Relaxed structures: Imm2 Cu2SnTe3(010) on C2/m NbSb2(20-1)

4 cells of Cu2SnTe3(010) on 4 of NbSb2(20-1), with [101] along [112]; the film is strained by +3.7% and −1.9% in the plane and −0.2% along its normal. The learned potential PET-MAD placed the film on the substrate, for up to three pairs of terminations. DFT then relaxed up to 6 Å on each side of the interface, with the rest of the substrate held and the rest of the film rigid, and the same atoms of each slab alone.

The interface (16 Cu, 24 Nb, 48 Sb, 8 Sn and 24 Te atoms), relaxed in r2SCAN+rVV10:
120
Lattice="1.8289 7.3045 0 -14.6313 0 0 0 0 40.32" pbc="T T F"
Sb -10.979 6.521 6.935
Sb -7.321 6.521 6.935
Sb -3.663 6.521 6.935
Sb -0.005 6.521 6.935
Sb -10.978 2.414 7.185
Sb -7.32 2.414 7.185
Sb -3.662 2.414 7.185
Sb -0.004 2.414 7.185
Nb -12.81 4.524 8.005
Nb -9.152 4.524 8.005
Nb -5.494 4.524 8.005
Nb -1.836 4.524 8.005
Nb -10.978 0.125 9.102
Nb -7.32 0.125 9.102
Nb -3.662 0.125 9.102
Nb -0.005 0.125 9.102
Sb -12.809 2.211 9.649
Sb -9.151 2.211 9.649
Sb -5.493 2.211 9.649
Sb -1.835 2.211 9.649
Sb -10.977 5.359 10.035
Sb -7.32 5.359 10.035
Sb -3.662 5.359 10.035
Sb -0.004 5.359 10.035
Sb -12.802 7.257 12.01
Sb -9.145 7.257 12.01
Sb -5.487 7.257 12.01
Sb -1.829 7.257 12.01
Sb -12.802 3.098 12.331
Sb -9.145 3.098 12.331
Sb -5.487 3.098 12.331
Sb -1.829 3.098 12.331
Nb -10.973 5.181 12.965
Nb -7.316 5.181 12.965
Nb -3.658 5.181 12.965
Nb 0 5.181 12.965
Nb -12.802 0.809 14.119
Nb -9.145 0.809 14.119
Nb -5.487 0.809 14.119
Nb -1.829 0.809 14.119
Sb -10.973 2.892 14.753
Sb -7.316 2.892 14.753
Sb -3.658 2.892 14.753
Sb 0 2.892 14.753
Sb -12.802 6.038 15.074
Sb -9.145 6.038 15.074
Sb -5.487 6.038 15.074
Sb -1.829 6.038 15.074
Sb -5.481 0.623 17.046
Sb -12.782 0.617 17.086
Sb -9.146 0.629 17.061
Sb -1.828 0.633 17.095
Sb -7.294 3.755 17.444
Sb -3.624 3.735 17.49
Sb -10.942 3.766 17.476
Sb -0.066 3.781 17.466
Nb -5.495 5.838 17.986
Nb -1.852 5.86 18.001
Nb -12.778 5.884 18.068
Nb -9.118 5.855 18.078
Nb -7.264 1.472 19.105
Nb -3.673 1.433 19.225
Nb -10.963 1.49 19.164
Nb -0.034 1.505 19.215
Sb -12.854 3.562 19.823
Sb -5.465 3.522 19.956
Sb -9.004 3.558 20
Sb -3.712 6.651 20.008
Sb -7.243 6.857 20.02
Sb -1.911 3.595 20.053
Sb -0.004 6.66 20.114
Sb -10.948 6.755 20.159
Te -11.07 2.579 21.874
Cu -7.204 3.347 21.892
Te -0.003 1.514 22.128
Te -4.02 0.849 22.386
Cu -12.384 0.353 22.526
Cu -3.908 6.167 22.523
Te -6.46 5.771 22.581
Cu 0.065 7.054 22.666
Sn -10.911 5.292 24.158
Sn -0.452 3.636 24.27
Te -7.498 2.71 24.418
Te -3.161 4.757 24.509
Sn -8.898 0.205 24.737
Sn -4.641 2.297 24.678
Te 0.94 6.074 24.779
Te -11.665 0.667 24.939
Cu -7.956 3.943 26.739
Cu -1.542 0.301 26.792
Te -4.082 0.613 26.843
Te -0.059 2.377 26.792
Te -10.51 4.237 26.822
Cu -3.756 5.823 26.776
Cu -12.139 2.273 26.934
Te -6.325 5.962 26.906
Te -11.397 0.536 28.671
Te -7.282 2.362 28.671
Te -3.167 4.188 28.671
Te 0.948 6.014 28.671
Cu -8.828 0.283 28.786
Cu -4.713 2.11 28.786
Cu -0.597 3.936 28.786
Cu -11.114 5.762 28.786
Sn -1.443 0.138 31.005
Te -4.208 0.854 30.989
Sn -11.959 1.964 31.005
Te -0.093 2.68 30.989
Sn -7.844 3.79 31.005
Te -10.609 4.506 30.989
Sn -3.729 5.616 31.005
Te -6.494 6.332 30.989
Cu -9.022 0.726 32.73
Cu -4.907 2.552 32.73
Cu -0.792 4.378 32.73
Cu -11.308 6.204 32.73
Te -11.475 0.695 33.393
Te -7.36 2.522 33.393
Te -3.245 4.348 33.393
Te 0.87 6.174 33.393

The strained slab of Imm2 Cu2SnTe3(010) alone (16 Cu, 8 Sn and 24 Te atoms), relaxed in r2SCAN+rVV10:
48
Lattice="1.8289 7.3045 0 -14.6313 0 0 0 0 25.6" pbc="T T F"
Te -4.164 0.683 7.206
Te -0.049 2.509 7.207
Te -10.566 4.335 7.207
Te -6.451 6.162 7.207
Cu -1.719 0.724 7.872
Cu -12.236 2.55 7.872
Cu -8.121 4.377 7.872
Cu -4.006 6.203 7.872
Sn -8.77 0.141 9.584
Te -11.535 0.86 9.601
Sn -4.655 1.967 9.584
Te -7.42 2.686 9.601
Sn -0.54 3.793 9.584
Te -3.305 4.512 9.601
Sn -11.056 5.619 9.584
Te 0.81 6.338 9.601
Cu -1.522 0.292 11.79
Cu -12.039 2.118 11.79
Cu -7.924 3.944 11.79
Cu -3.809 5.771 11.79
Te -4.091 0.537 11.907
Te 0.024 2.363 11.907
Te -10.492 4.189 11.907
Te -6.377 6.016 11.907
Te -11.411 0.539 13.71
Te -7.295 2.366 13.71
Te -3.18 4.192 13.71
Te 0.935 6.018 13.71
Cu -8.841 0.287 13.825
Cu -4.726 2.113 13.825
Cu -0.611 3.939 13.825
Cu -11.127 5.765 13.825
Sn -1.456 0.141 16.044
Te -4.221 0.858 16.029
Sn -11.973 1.967 16.044
Te -0.106 2.684 16.029
Sn -7.857 3.793 16.044
Te -10.623 4.51 16.029
Sn -3.742 5.62 16.044
Te -6.507 6.336 16.029
Cu -9.035 0.729 17.769
Cu -4.92 2.555 17.769
Cu -0.805 4.381 17.769
Cu -11.321 6.207 17.769
Te -11.488 0.699 18.433
Te -7.373 2.525 18.433
Te -3.258 4.351 18.433
Te 0.857 6.177 18.433
